Relaxed structures from a DFT study of a neutral Ga atom on Si's site in clean Si(111)-2×2 with adatoms

They can include metastable forms and reference structures, such as a clean host or a free molecule. Learned potentials proposed many of the starting structures, and made any amorphous part.

A slab (GaH12Si122, net moment 1 μB), relaxed in r2SCAN+rVV10 with the first 36 atoms held:
135
Lattice="13.3149 0 0 6.6575 11.5311 0 0 0 27.5" pbc="T T F"
H 4.438 0 6
H 11.096 0 6
H 1.11 1.922 6
H 7.767 1.922 6
H 4.438 3.844 6
H 11.096 3.844 6
H 7.767 5.766 6
H 14.425 5.766 6
H 4.438 7.687 6
H 11.096 7.687 6
H 7.767 9.609 6
H 14.425 9.609 6
Si 4.438 0 7.49
Si 11.096 0 7.49
Si 1.11 1.922 7.49
Si 7.767 1.922 7.49
Si 4.438 3.844 7.49
Si 11.096 3.844 7.49
Si 7.767 5.766 7.49
Si 14.425 5.766 7.49
Si 4.438 7.687 7.49
Si 11.096 7.687 7.49
Si 7.767 9.609 7.49
Si 14.425 9.609 7.49
Si 0 0 8.275
Si 6.657 0 8.275
Si 3.329 1.922 8.275
Si 9.986 1.922 8.275
Si 6.658 3.844 8.275
Si 13.315 3.844 8.275
Si 3.329 5.766 8.275
Si 9.986 5.766 8.275
Si 6.657 7.687 8.275
Si 13.315 7.687 8.275
Si 9.986 9.609 8.275
Si 16.644 9.609 8.275
Si 13.318 0.009 10.621
Si 3.322 1.922 10.622
Si 9.986 1.922 10.633
Si 13.317 3.836 10.621
Si 6.663 3.851 10.622
Si 3.329 5.765 10.632
Si 9.978 5.765 10.621
Si 6.661 7.682 10.621
Si 13.318 7.693 10.621
Si 9.986 9.61 10.632
Si 16.635 9.611 10.621
Si 13.32 11.525 10.621
Si 2.218 0.002 11.422
Si 8.877 0 11.427
Si 5.549 1.922 11.365
Si 12.204 1.922 11.426
Si 2.218 3.842 11.422
Si 8.877 3.844 11.427
Si 5.55 5.766 11.422
Si 12.204 5.764 11.365
Si 8.876 7.686 11.421
Si 15.534 7.689 11.421
Si 12.207 9.61 11.422
Si 18.862 9.611 11.366
Si 5.555 1.922 13.697
Si 12.202 5.76 13.697
Si 18.859 9.615 13.697
Si 2.213 0.007 13.783
Si 12.205 1.922 13.788
Si 8.876 3.848 13.789
Si 15.528 3.837 13.783
Si 5.556 5.768 13.783
Si 8.874 7.683 13.782
Si 15.532 7.692 13.781
Si 12.214 9.608 13.783
Si 15.534 11.527 13.789
Si 4.453 0.027 14.521
Si 7.74 1.922 14.541
Si 4.453 3.817 14.52
Si 11.11 3.869 14.546
Si 14.392 5.766 14.526
Si 4.455 7.715 14.526
Si 11.112 7.66 14.525
Si 7.735 9.609 14.526
Si 17.768 11.506 14.546
Si 14.419 1.922 14.597
Si 7.769 5.767 14.597
Si 14.427 9.608 14.597
Si 4.476 0.06 16.876
Si 7.717 1.923 16.896
Si 4.476 3.785 16.875
Si 11.126 3.899 16.901
Si 14.341 5.763 16.88
Si 11.135 7.614 16.88
Si 17.792 7.761 16.881
Si 7.684 9.613 16.88
Si 17.784 11.477 16.901
Si 14.401 1.923 16.966
Si 7.778 5.779 16.966
Si 14.435 9.597 16.966
Si 16.64 5.772 17.297
Si 9.982 9.602 17.297
Si 9.993 1.922 17.427
Si 3.308 1.922 17.747
Si 0 0.002 17.802
Si 13.315 3.843 17.802
Si 6.667 3.858 17.758
Si 9.984 5.766 17.802
Si 6.659 7.684 17.791
Si 13.317 7.692 17.791
Si 16.641 9.61 17.802
Si 13.324 11.518 17.758
Si 16.633 5.783 19.577
Si 9.975 9.601 19.577
Si 9.99 1.925 19.698
Si 3.342 1.925 20.148
Si 6.674 3.854 20.156
Si 13.23 3.952 20.2
Si 10.117 5.765 20.2
Si 13.238 7.543 20.194
Si 6.581 7.836 20.195
Si 16.775 9.615 20.2
Si 19.886 11.425 20.2
Si 13.332 11.525 20.156
Si 15.566 3.977 20.713
Si 5.417 5.805 20.711
Si 15.582 7.603 20.7
Si 8.925 7.777 20.7
Si 12.074 9.573 20.711
Si 8.907 11.403 20.714
Si 8.963 0.081 20.826
Si 5.562 1.923 20.805
Si 12.116 1.923 20.798
Si 8.961 3.768 20.826
Si 12.197 5.757 21.305
Si 18.854 9.621 21.305
Si 16.633 5.785 21.992
Si 9.976 9.593 21.992
Ga 10.018 1.925 22.252

A slab (GaH12Si122, net moment 1 μB), relaxed in r2SCAN+rVV10 with the first 36 atoms held:
135
Lattice="13.3149 0 0 6.6575 11.5311 0 0 0 27.5" pbc="T T F"
H 4.438 0 6
H 11.096 0 6
H 1.11 1.922 6
H 7.767 1.922 6
H 4.438 3.844 6
H 11.096 3.844 6
H 7.767 5.766 6
H 14.425 5.766 6
H 4.438 7.687 6
H 11.096 7.687 6
H 7.767 9.609 6
H 14.425 9.609 6
Si 4.438 0 7.49
Si 11.096 0 7.49
Si 1.11 1.922 7.49
Si 7.767 1.922 7.49
Si 4.438 3.844 7.49
Si 11.096 3.844 7.49
Si 7.767 5.766 7.49
Si 14.425 5.766 7.49
Si 4.438 7.687 7.49
Si 11.096 7.687 7.49
Si 7.767 9.609 7.49
Si 14.425 9.609 7.49
Si 0 0 8.275
Si 6.657 0 8.275
Si 3.329 1.922 8.275
Si 9.986 1.922 8.275
Si 6.658 3.844 8.275
Si 13.315 3.844 8.275
Si 3.329 5.766 8.275
Si 9.986 5.766 8.275
Si 6.657 7.687 8.275
Si 13.315 7.687 8.275
Si 9.986 9.609 8.275
Si 16.644 9.609 8.275
Si 13.318 0.008 10.622
Si 3.32 1.922 10.621
Si 9.986 1.922 10.633
Si 13.317 3.836 10.62
Si 6.663 3.851 10.621
Si 3.329 5.765 10.633
Si 9.977 5.765 10.621
Si 6.66 7.683 10.622
Si 13.319 7.694 10.621
Si 9.987 9.61 10.633
Si 16.635 9.61 10.622
Si 13.321 11.525 10.621
Si 2.218 0.001 11.423
Si 8.877 0 11.427
Si 5.548 1.922 11.363
Si 12.205 1.922 11.426
Si 8.877 3.844 11.426
Si 15.531 3.842 11.422
Si 5.55 5.766 11.423
Si 12.205 5.766 11.363
Si 8.876 7.686 11.422
Si 15.534 7.688 11.423
Si 12.209 9.611 11.421
Si 18.861 9.612 11.367
Si 5.552 1.922 13.694
Si 12.203 5.763 13.693
Si 18.859 9.616 13.699
Si 2.214 0.005 13.785
Si 12.206 1.921 13.788
Si 8.876 3.849 13.788
Si 15.525 3.835 13.782
Si 5.558 5.767 13.784
Si 8.874 7.682 13.783
Si 15.532 7.69 13.784
Si 12.217 9.609 13.782
Si 15.534 11.526 13.79
Si 4.455 0.026 14.523
Si 7.737 1.922 14.534
Si 4.45 3.817 14.517
Si 11.113 3.872 14.54
Si 14.391 5.764 14.528
Si 4.456 7.715 14.525
Si 11.114 7.663 14.521
Si 7.734 9.608 14.526
Si 14.418 1.919 14.601
Si 7.771 5.765 14.602
Si 14.43 9.607 14.601
Si 17.767 11.508 14.55
Si 4.477 0.059 16.879
Si 7.69 1.93 16.888
Si 4.465 3.787 16.869
Si 11.134 3.927 16.893
Si 14.34 5.76 16.884
Si 11.138 7.626 16.873
Si 17.794 7.766 16.878
Si 7.678 9.614 16.88
Si 17.769 11.503 16.91
Si 14.4 1.915 16.973
Si 7.781 5.775 16.973
Si 14.442 9.593 16.973
Si 16.638 5.778 17.298
Si 9.977 9.606 17.3
Si 9.963 1.976 17.392
Si 13.306 -0.001 17.812
Si 3.308 1.919 17.751
Si 13.316 3.836 17.808
Si 6.647 3.862 17.759
Si 9.993 5.785 17.803
Si 6.661 7.68 17.787
Si 13.319 7.69 17.794
Si 16.649 9.615 17.81
Si 13.328 11.513 17.763
Si 10.116 1.711 19.635
Si 16.609 5.755 19.577
Si 10.005 9.604 19.579
Si 3.331 1.894 20.153
Si 6.626 3.829 20.153
Si 13.217 3.927 20.207
Si 10.17 5.795 20.199
Si 13.265 7.533 20.198
Si 6.597 7.803 20.189
Si 16.817 9.552 20.209
Si 6.6 11.364 20.214
Si 13.356 11.52 20.162
Ga 8.973 3.769 20.741
Si 15.558 3.946 20.715
Si 5.401 5.78 20.698
Si 15.594 7.575 20.71
Si 8.95 7.77 20.688
Si 12.1 9.56 20.713
Si 8.923 11.376 20.727
Si 9.019 0.014 20.791
Si 12.139 1.846 20.782
Si 5.547 1.9 20.805
Si 12.228 5.757 21.316
Si 5.567 9.573 21.33
Si 9.999 1.919 22.04
Si 16.636 5.756 21.991
Si 9.996 9.568 21.993

A slab (GaH12Si122, net moment 1 μB), relaxed in r2SCAN+rVV10 with the first 36 atoms held:
135
Lattice="13.3149 0 0 6.6575 11.5311 0 0 0 27.5" pbc="T T F"
H 4.438 0 6
H 11.096 0 6
H 1.11 1.922 6
H 7.767 1.922 6
H 4.438 3.844 6
H 11.096 3.844 6
H 7.767 5.766 6
H 14.425 5.766 6
H 4.438 7.687 6
H 11.096 7.687 6
H 7.767 9.609 6
H 14.425 9.609 6
Si 4.438 0 7.49
Si 11.096 0 7.49
Si 1.11 1.922 7.49
Si 7.767 1.922 7.49
Si 4.438 3.844 7.49
Si 11.096 3.844 7.49
Si 7.767 5.766 7.49
Si 14.425 5.766 7.49
Si 4.438 7.687 7.49
Si 11.096 7.687 7.49
Si 7.767 9.609 7.49
Si 14.425 9.609 7.49
Si 0 0 8.275
Si 6.657 0 8.275
Si 3.329 1.922 8.275
Si 9.986 1.922 8.275
Si 6.658 3.844 8.275
Si 13.315 3.844 8.275
Si 3.329 5.766 8.275
Si 9.986 5.766 8.275
Si 6.657 7.687 8.275
Si 13.315 7.687 8.275
Si 9.986 9.609 8.275
Si 16.644 9.609 8.275
Si 0.005 0.008 10.62
Si 3.321 1.923 10.622
Si 9.985 1.922 10.633
Si 13.32 3.837 10.621
Si 6.661 3.851 10.622
Si 3.329 5.765 10.633
Si 9.977 5.765 10.62
Si 6.661 7.68 10.621
Si 13.319 7.695 10.621
Si 9.987 9.61 10.633
Si 16.635 9.609 10.621
Si 13.319 11.524 10.621
Si 2.219 0.002 11.424
Si 8.875 -0.001 11.425
Si 5.549 1.921 11.364
Si 12.206 1.922 11.422
Si 2.219 3.843 11.427
Si 8.875 3.844 11.424
Si 5.548 5.765 11.427
Si 12.204 5.766 11.361
Si 8.876 7.687 11.422
Si 15.534 7.687 11.423
Si 5.549 9.611 11.361
Si 12.207 9.61 11.425
Si 5.547 1.923 13.695
Si 12.206 5.766 13.69
Si 5.547 9.609 13.69
Si 2.215 0.008 13.787
Si 12.208 1.922 13.783
Si 2.216 3.84 13.79
Si 8.872 3.851 13.787
Si 5.552 5.767 13.79
Si 8.875 7.685 13.783
Si 15.534 7.687 13.782
Si 12.213 9.609 13.788
Si 15.53 11.524 13.788
Si 4.454 0.028 14.532
Si 7.735 1.922 14.532
Si 4.456 3.814 14.536
Si 11.111 3.872 14.527
Si 14.388 5.766 14.533
Si 4.456 7.719 14.533
Si 11.113 7.66 14.528
Si 7.735 9.611 14.527
Si 17.769 11.503 14.528
Si 14.419 1.923 14.597
Si 7.768 5.771 14.597
Si 14.429 9.601 14.596
Si 4.47 0.066 16.891
Si 7.694 1.928 16.891
Si 4.468 3.793 16.889
Si 11.139 3.915 16.882
Si 14.352 5.765 16.882
Si 11.143 7.619 16.884
Si 4.475 7.75 16.882
Si 7.684 9.608 16.883
Si 17.789 11.456 16.884
Si 14.4 1.925 16.967
Si 7.776 5.788 16.967
Si 14.439 9.585 16.965
Si 9.993 1.922 17.305
Si 16.639 5.773 17.339
Si 9.982 9.603 17.305
Si 13.314 0.002 17.795
Si 3.297 1.929 17.772
Si 13.316 3.845 17.804
Si 6.667 3.874 17.772
Si 9.985 5.767 17.795
Si 6.656 7.688 17.805
Si 13.319 7.686 17.808
Si 16.643 9.605 17.808
Si 13.331 11.503 17.756
Si 10.006 1.919 19.585
Si 16.638 5.775 19.611
Si 9.978 9.59 19.585
Si 3.23 1.947 20.179
Si 6.685 3.942 20.179
Si 13.236 3.983 20.205
Si 10.162 5.787 20.199
Si 13.276 7.524 20.211
Si 6.576 7.825 20.205
Si 16.804 9.561 20.211
Si 19.866 11.39 20.2
Si 13.359 11.454 20.161
Ga 5.545 1.926 20.485
Si 9.008 0.067 20.719
Si 12.112 1.928 20.713
Si 8.994 3.766 20.716
Si 8.917 7.771 20.713
Si 12.081 9.528 20.719
Si 8.885 11.391 20.716
Si 15.557 4.026 20.772
Si 5.379 5.836 20.772
Si 15.609 7.558 20.77
Si 12.211 5.763 21.328
Si 5.548 9.603 21.328
Si 10.016 1.923 22.004
Si 9.97 9.584 22.004
Si 16.63 5.788 22.203

A slab (GaH12Si122, net moment 1 μB), relaxed in r2SCAN+rVV10 with the first 36 atoms held:
135
Lattice="13.3149 0 0 6.6575 11.5311 0 0 0 27.5" pbc="T T F"
H 4.438 0 6
H 11.096 0 6
H 1.11 1.922 6
H 7.767 1.922 6
H 4.438 3.844 6
H 11.096 3.844 6
H 7.767 5.766 6
H 14.425 5.766 6
H 4.438 7.687 6
H 11.096 7.687 6
H 7.767 9.609 6
H 14.425 9.609 6
Si 4.438 0 7.49
Si 11.096 0 7.49
Si 1.11 1.922 7.49
Si 7.767 1.922 7.49
Si 4.438 3.844 7.49
Si 11.096 3.844 7.49
Si 7.767 5.766 7.49
Si 14.425 5.766 7.49
Si 4.438 7.687 7.49
Si 11.096 7.687 7.49
Si 7.767 9.609 7.49
Si 14.425 9.609 7.49
Si 0 0 8.275
Si 6.657 0 8.275
Si 3.329 1.922 8.275
Si 9.986 1.922 8.275
Si 6.658 3.844 8.275
Si 13.315 3.844 8.275
Si 3.329 5.766 8.275
Si 9.986 5.766 8.275
Si 6.657 7.687 8.275
Si 13.315 7.687 8.275
Si 9.986 9.609 8.275
Si 16.644 9.609 8.275
Si 0.003 0.008 10.621
Si 3.317 1.922 10.62
Si 9.986 1.922 10.634
Si 13.318 3.837 10.621
Si 6.662 3.851 10.622
Si 3.329 5.765 10.634
Si 9.978 5.765 10.621
Si 6.663 7.678 10.62
Si 13.32 7.697 10.62
Si 9.986 9.61 10.634
Si 16.635 9.61 10.621
Si 13.319 11.525 10.622
Si 2.217 0.001 11.425
Si 8.876 -0.001 11.427
Si 5.544 1.922 11.359
Si 12.206 1.922 11.426
Si 8.876 3.845 11.427
Si 15.532 3.843 11.425
Si 5.55 5.765 11.425
Si 12.207 5.769 11.358
Si 8.877 7.686 11.424
Si 15.534 7.689 11.424
Si 5.55 9.606 11.358
Si 12.207 9.61 11.425
Si 5.544 1.922 13.688
Si 12.207 5.769 13.687
Si 5.55 9.606 13.687
Si 2.213 0.007 13.788
Si 12.206 1.922 13.788
Si 8.876 3.849 13.79
Si 15.527 3.838 13.788
Si 5.556 5.767 13.788
Si 8.874 7.683 13.786
Si 15.532 7.692 13.786
Si 12.214 9.608 13.788
Si 15.533 11.526 13.79
Si 4.453 0.027 14.526
Si 7.726 1.922 14.526
Si 4.453 3.817 14.526
Si 11.117 3.881 14.53
Si 14.392 5.766 14.53
Si 4.455 7.715 14.53
Si 11.113 7.66 14.53
Si 7.734 9.609 14.53
Si 17.775 11.494 14.53
Si 14.418 1.922 14.603
Si 7.77 5.766 14.603
Si 14.428 9.609 14.603
Si 4.478 0.059 16.884
Si 7.705 1.922 16.877
Si 4.478 3.785 16.883
Si 11.133 3.91 16.881
Si 14.34 5.76 16.888
Si 11.133 7.612 16.887
Si 17.79 7.763 16.887
Si 7.682 9.616 16.887
Si 17.791 11.465 16.88
Si 14.4 1.923 16.976
Si 7.778 5.779 16.976
Si 14.436 9.597 16.976
Si 9.995 1.922 17.289
Si 16.639 5.772 17.305
Si 9.982 9.602 17.305
Si 13.31 0.005 17.812
Si 3.309 1.922 17.754
Si 13.31 3.84 17.813
Si 6.671 3.856 17.77
Si 9.985 5.76 17.812
Si 6.659 7.685 17.797
Si 13.316 7.691 17.797
Si 16.642 9.616 17.812
Si 13.328 11.52 17.77
Ga 9.992 1.929 19.557
Si 16.632 5.782 19.585
Si 9.975 9.602 19.585
Si 3.339 1.925 20.157
Si 6.666 3.853 20.176
Si 13.229 3.958 20.22
Si 10.125 5.772 20.219
Si 13.238 7.545 20.201
Si 6.582 7.834 20.201
Si 16.783 9.609 20.219
Si 19.886 11.42 20.22
Si 13.325 11.526 20.176
Si 15.566 3.978 20.725
Si 5.412 5.807 20.723
Si 15.581 7.6 20.712
Si 8.925 7.781 20.711
Si 12.07 9.571 20.723
Si 8.908 11.402 20.726
Si 8.961 0.074 20.767
Si 5.556 1.923 20.826
Si 12.124 1.923 20.757
Si 8.959 3.776 20.768
Si 12.202 5.764 21.328
Si 18.86 9.614 21.326
Si 10.003 1.924 22.006
Si 16.632 5.786 21.999
Si 9.974 9.593 22

A slab (GaH12Si122, net moment 1 μB), relaxed in r2SCAN+rVV10 with the first 36 atoms held:
135
Lattice="13.3149 0 0 6.6575 11.5311 0 0 0 27.5" pbc="T T F"
H 4.438 0 6
H 11.096 0 6
H 1.11 1.922 6
H 7.767 1.922 6
H 4.438 3.844 6
H 11.096 3.844 6
H 7.767 5.766 6
H 14.425 5.766 6
H 4.438 7.687 6
H 11.096 7.687 6
H 7.767 9.609 6
H 14.425 9.609 6
Si 4.438 0 7.49
Si 11.096 0 7.49
Si 1.11 1.922 7.49
Si 7.767 1.922 7.49
Si 4.438 3.844 7.49
Si 11.096 3.844 7.49
Si 7.767 5.766 7.49
Si 14.425 5.766 7.49
Si 4.438 7.687 7.49
Si 11.096 7.687 7.49
Si 7.767 9.609 7.49
Si 14.425 9.609 7.49
Si 0 0 8.275
Si 6.657 0 8.275
Si 3.329 1.922 8.275
Si 9.986 1.922 8.275
Si 6.658 3.844 8.275
Si 13.315 3.844 8.275
Si 3.329 5.766 8.275
Si 9.986 5.766 8.275
Si 6.657 7.687 8.275
Si 13.315 7.687 8.275
Si 9.986 9.609 8.275
Si 16.644 9.609 8.275
Si 0.004 0.008 10.621
Si 3.321 1.922 10.622
Si 9.985 1.923 10.633
Si 13.318 3.837 10.62
Si 6.662 3.851 10.622
Si 3.33 5.765 10.633
Si 9.978 5.765 10.621
Si 6.661 7.68 10.621
Si 13.319 7.695 10.621
Si 9.986 9.61 10.632
Si 16.635 9.609 10.62
Si 13.318 11.525 10.622
Si 2.219 0.001 11.424
Si 5.548 1.923 11.367
Si 12.205 1.922 11.423
Si 2.218 3.842 11.422
Si 8.875 3.845 11.427
Si 5.55 5.765 11.427
Si 12.206 5.766 11.363
Si 8.876 7.687 11.42
Si 15.534 7.688 11.423
Si 5.547 9.61 11.363
Si 12.207 9.61 11.424
Si 15.533 11.529 11.422
Si 5.55 1.925 13.7
Si 12.207 5.765 13.694
Si 18.861 9.61 13.694
Si 2.214 0.006 13.786
Si 12.209 1.923 13.784
Si 2.215 3.837 13.783
Si 8.872 3.852 13.789
Si 5.557 5.766 13.79
Si 8.873 7.681 13.78
Si 15.533 7.691 13.783
Si 12.213 9.608 13.786
Si 15.53 11.524 13.783
Si 4.454 0.028 14.528
Si 7.74 1.919 14.533
Si 4.45 3.819 14.533
Si 11.111 3.872 14.53
Si 14.395 5.765 14.53
Si 4.455 7.715 14.53
Si 11.11 7.659 14.525
Si 7.736 9.607 14.525
Si 17.767 11.505 14.529
Si 14.421 1.923 14.598
Si 7.77 5.771 14.609
Si 14.427 9.606 14.598
Si 4.472 0.061 16.886
Si 7.689 1.936 16.888
Si 4.489 3.784 16.888
Si 11.134 3.915 16.885
Si 14.353 5.764 16.885
Si 11.131 7.611 16.879
Si 4.48 7.757 16.885
Si 7.683 9.602 16.88
Si 17.787 11.468 16.885
Si 14.409 1.922 16.969
Si 7.765 5.763 16.98
Si 14.431 9.597 16.968
Si 9.985 1.928 17.323
Si 3.335 5.768 17.323
Si 9.981 9.6 17.302
Si 3.311 1.926 17.764
Si 13.318 3.842 17.797
Si 6.662 3.852 17.803
Si 9.978 5.763 17.805
Si 6.658 7.68 17.805
Si 13.312 7.688 17.787
Si 16.64 9.611 17.797
Si 6.658 11.53 17.787
Si 13.326 11.518 17.763
Si 10.017 1.934 19.603
Si 16.63 5.803 19.603
Si 9.968 9.586 19.58
Si 6.635 0 20.167
Si 3.337 1.906 20.167
Si 13.238 3.973 20.199
Si 10.167 5.763 20.21
Si 13.235 7.548 20.186
Si 6.561 7.844 20.211
Si 16.792 9.61 20.198
Si 19.886 11.395 20.186
Ga 6.652 3.841 20.277
Si 8.974 0.105 20.726
Si 12.132 1.908 20.709
Si 15.573 3.983 20.726
Si 15.555 7.621 20.709
Si 8.915 7.758 20.71
Si 12.071 9.557 20.71
Si 8.894 11.392 20.711
Si 9.006 3.752 20.774
Si 5.398 5.833 20.773
Si 5.524 1.882 20.904
Si 12.226 5.771 21.328
Si 18.854 9.632 21.328
Si 10.06 1.924 22.008
Si 16.605 5.834 22.008
Si 9.967 9.581 21.991

A slab (GaH12Si122, net moment 1 μB), relaxed in r2SCAN+rVV10 with the first 36 atoms held:
135
Lattice="13.3149 0 0 6.6575 11.5311 0 0 0 27.5" pbc="T T F"
H 4.438 0 6
H 11.096 0 6
H 1.11 1.922 6
H 7.767 1.922 6
H 4.438 3.844 6
H 11.096 3.844 6
H 7.767 5.766 6
H 14.425 5.766 6
H 4.438 7.687 6
H 11.096 7.687 6
H 7.767 9.609 6
H 14.425 9.609 6
Si 4.438 0 7.49
Si 11.096 0 7.49
Si 1.11 1.922 7.49
Si 7.767 1.922 7.49
Si 4.438 3.844 7.49
Si 11.096 3.844 7.49
Si 7.767 5.766 7.49
Si 14.425 5.766 7.49
Si 4.438 7.687 7.49
Si 11.096 7.687 7.49
Si 7.767 9.609 7.49
Si 14.425 9.609 7.49
Si 0 0 8.275
Si 6.657 0 8.275
Si 3.329 1.922 8.275
Si 9.986 1.922 8.275
Si 6.658 3.844 8.275
Si 13.315 3.844 8.275
Si 3.329 5.766 8.275
Si 9.986 5.766 8.275
Si 6.657 7.687 8.275
Si 13.315 7.687 8.275
Si 9.986 9.609 8.275
Si 16.644 9.609 8.275
Si 13.316 0.009 10.622
Si 3.317 1.922 10.619
Si 9.986 1.922 10.635
Si 13.316 3.836 10.622
Si 6.664 3.85 10.622
Si 3.329 5.765 10.633
Si 9.978 5.764 10.622
Si 6.663 7.678 10.618
Si 13.321 7.698 10.619
Si 9.986 9.61 10.633
Si 16.635 9.612 10.622
Si 13.321 11.525 10.622
Si 2.216 0.001 11.423
Si 8.877 0.001 11.433
Si 5.543 1.922 11.357
Si 12.204 1.922 11.432
Si 8.877 3.843 11.433
Si 15.531 3.843 11.423
Si 5.55 5.764 11.423
Si 12.208 5.77 11.356
Si 8.877 7.685 11.422
Si 15.535 7.69 11.422
Si 5.55 9.605 11.356
Si 12.207 9.611 11.423
Si 5.547 1.922 13.685
Si 12.206 5.767 13.684
Si 5.548 9.608 13.683
Si 2.212 0.006 13.786
Si 8.879 0 13.798
Si 12.201 1.922 13.796
Si 8.879 3.844 13.798
Si 15.527 3.838 13.786
Si 5.557 5.766 13.785
Si 8.875 7.682 13.784
Si 15.533 7.693 13.784
Si 12.214 9.609 13.785
Si 4.452 0.028 14.522
Si 7.722 1.922 14.54
Si 4.452 3.816 14.521
Si 11.12 3.885 14.544
Si 14.391 5.768 14.526
Si 4.457 7.715 14.526
Si 11.114 7.66 14.525
Si 7.734 9.607 14.526
Si 17.777 11.49 14.543
Si 14.417 1.922 14.599
Si 7.771 5.765 14.599
Si 14.428 9.61 14.598
Si 4.462 0.056 16.88
Si 7.665 1.923 16.89
Si 4.462 3.789 16.879
Si 11.152 3.946 16.894
Si 14.349 5.772 16.884
Si 11.137 7.627 16.883
Si 4.48 7.749 16.884
Si 7.692 9.604 16.884
Si 17.81 11.43 16.893
Si 14.395 1.923 16.971
Si 7.78 5.775 16.971
Si 14.437 9.602 16.97
Ga 9.996 1.922 17.211
Si 16.639 5.772 17.298
Si 9.981 9.602 17.298
Si 3.302 1.923 17.746
Si 6.649 3.857 17.749
Si 13.306 11.519 17.748
Si 13.322 3.858 17.793
Si 9.993 5.78 17.792
Si 6.661 7.68 17.791
Si 13.318 7.697 17.79
Si 16.65 9.596 17.792
Si 6.665 11.518 17.793
Si 9.996 1.928 19.594
Si 16.633 5.783 19.582
Si 9.975 9.603 19.582
Si 3.334 1.926 20.149
Si 6.663 0.006 20.151
Si 6.661 3.842 20.151
Si 13.221 3.969 20.196
Si 10.137 5.771 20.194
Si 13.24 7.548 20.194
Si 6.584 7.832 20.195
Si 16.794 9.611 20.194
Si 19.878 11.411 20.196
Si 8.984 0.115 20.731
Si 12.076 1.924 20.725
Si 8.983 3.736 20.732
Si 15.56 3.977 20.723
Si 5.418 5.803 20.723
Si 15.584 7.607 20.71
Si 8.927 7.775 20.711
Si 12.075 9.576 20.723
Si 8.901 11.404 20.724
Si 5.55 1.924 20.825
Si 12.202 5.766 21.324
Si 18.86 9.613 21.322
Si 16.631 5.786 22.004
Si 9.974 9.594 22.004
Si 10.001 1.925 22.071

A slab (GaH12Si122, net moment 1 μB), relaxed in r2SCAN+rVV10 with the first 36 atoms held:
135
Lattice="13.3149 0 0 6.6575 11.5311 0 0 0 27.5" pbc="T T F"
H 4.438 0 6
H 11.096 0 6
H 1.11 1.922 6
H 7.767 1.922 6
H 4.438 3.844 6
H 11.096 3.844 6
H 7.767 5.766 6
H 14.425 5.766 6
H 4.438 7.687 6
H 11.096 7.687 6
H 7.767 9.609 6
H 14.425 9.609 6
Si 4.438 0 7.49
Si 11.096 0 7.49
Si 1.11 1.922 7.49
Si 7.767 1.922 7.49
Si 4.438 3.844 7.49
Si 11.096 3.844 7.49
Si 7.767 5.766 7.49
Si 14.425 5.766 7.49
Si 4.438 7.687 7.49
Si 11.096 7.687 7.49
Si 7.767 9.609 7.49
Si 14.425 9.609 7.49
Si 0 0 8.275
Si 6.657 0 8.275
Si 3.329 1.922 8.275
Si 9.986 1.922 8.275
Si 6.658 3.844 8.275
Si 13.315 3.844 8.275
Si 3.329 5.766 8.275
Si 9.986 5.766 8.275
Si 6.657 7.687 8.275
Si 13.315 7.687 8.275
Si 9.986 9.609 8.275
Si 16.644 9.609 8.275
Si 0.004 0.007 10.621
Si 3.322 1.923 10.622
Si 9.983 1.923 10.633
Si 13.316 3.837 10.619
Si 6.662 3.851 10.623
Si 3.331 5.764 10.633
Si 9.976 5.765 10.622
Si 6.661 7.679 10.622
Si 13.319 7.695 10.621
Si 9.987 9.612 10.631
Si 16.637 9.607 10.619
Si 13.319 11.527 10.622
Si 2.219 0.003 11.422
Si 5.549 1.924 11.372
Si 12.204 1.922 11.422
Si 8.874 3.845 11.431
Si 15.529 3.842 11.419
Si 5.551 5.765 11.431
Si 12.204 5.766 11.363
Si 8.878 7.689 11.419
Si 15.534 7.686 11.421
Si 5.549 9.608 11.363
Si 12.208 9.611 11.422
Si 15.535 11.526 11.419
Si 5.553 1.93 13.707
Si 12.205 5.765 13.695
Si 5.548 9.608 13.695
Si 2.215 0.008 13.784
Si 12.207 1.922 13.783
Si 15.528 3.838 13.777
Si 8.867 3.852 13.795
Si 5.56 5.762 13.796
Si 8.873 7.682 13.777
Si 15.533 7.689 13.783
Si 12.214 9.61 13.784
Si 15.532 11.523 13.777
Si 4.456 0.03 14.525
Si 7.745 1.912 14.539
Si 4.44 3.82 14.538
Si 11.108 3.871 14.529
Si 14.393 5.764 14.528
Si 4.456 7.712 14.529
Si 11.11 7.663 14.523
Si 7.738 9.61 14.523
Si 17.768 11.503 14.527
Si 14.419 1.924 14.595
Si 7.773 5.777 14.617
Si 14.429 9.605 14.595
Si 4.477 0.069 16.883
Si 7.711 1.909 16.89
Si 4.455 3.789 16.889
Si 11.126 3.912 16.886
Si 14.334 5.77 16.886
Si 11.146 7.627 16.879
Si 4.481 7.749 16.885
Si 7.689 9.623 16.88
Si 17.802 11.454 16.885
Si 14.393 1.92 16.968
Si 7.787 5.801 16.983
Si 14.437 9.582 16.967
Si 9.997 1.906 17.304
Si 16.625 5.767 17.304
Si 9.986 9.61 17.297
Si 3.293 1.932 17.741
Si 13.34 11.506 17.741
Si 0.002 0.003 17.788
Si 13.309 3.843 17.79
Ga 6.667 3.861 17.796
Si 9.987 5.784 17.784
Si 6.672 7.699 17.784
Si 13.315 7.692 17.788
Si 16.645 9.604 17.79
Si 9.983 1.938 19.592
Si 3.334 5.776 19.592
Si 9.977 9.604 19.58
Si 6.654 0.018 20.146
Si 3.343 1.931 20.146
Si 13.228 3.977 20.193
Si 10.144 5.776 20.189
Si 13.241 7.549 20.188
Si 6.583 7.83 20.19
Si 16.8 9.604 20.192
Si 19.884 11.401 20.188
Si 6.651 3.84 20.256
Si 8.977 0.098 20.727
Si 12.104 1.921 20.713
Si 15.565 3.982 20.727
Si 15.579 7.604 20.713
Si 8.926 7.778 20.708
Si 12.078 9.579 20.717
Si 8.909 11.41 20.718
Si 8.971 3.758 20.761
Si 5.42 5.806 20.762
Si 5.544 1.919 20.883
Si 12.205 5.769 21.326
Si 18.863 9.613 21.326
Si 10.034 1.92 22.02
Si 16.614 5.808 22.02
Si 9.975 9.596 22.001
